Relaxed crystal structures

Ga2SiTe (P-4m2), relaxed in r2SCAN+rVV10:
{"group": "P-4m2", "cell": {"a": 4.165, "c": 5.865}, "sites": [["Ga", "2g", 0, 0.5, 0.2042], ["Si", "1a", 0, 0, 0], ["Te", "1c", 0.5, 0.5, 0.5]]}
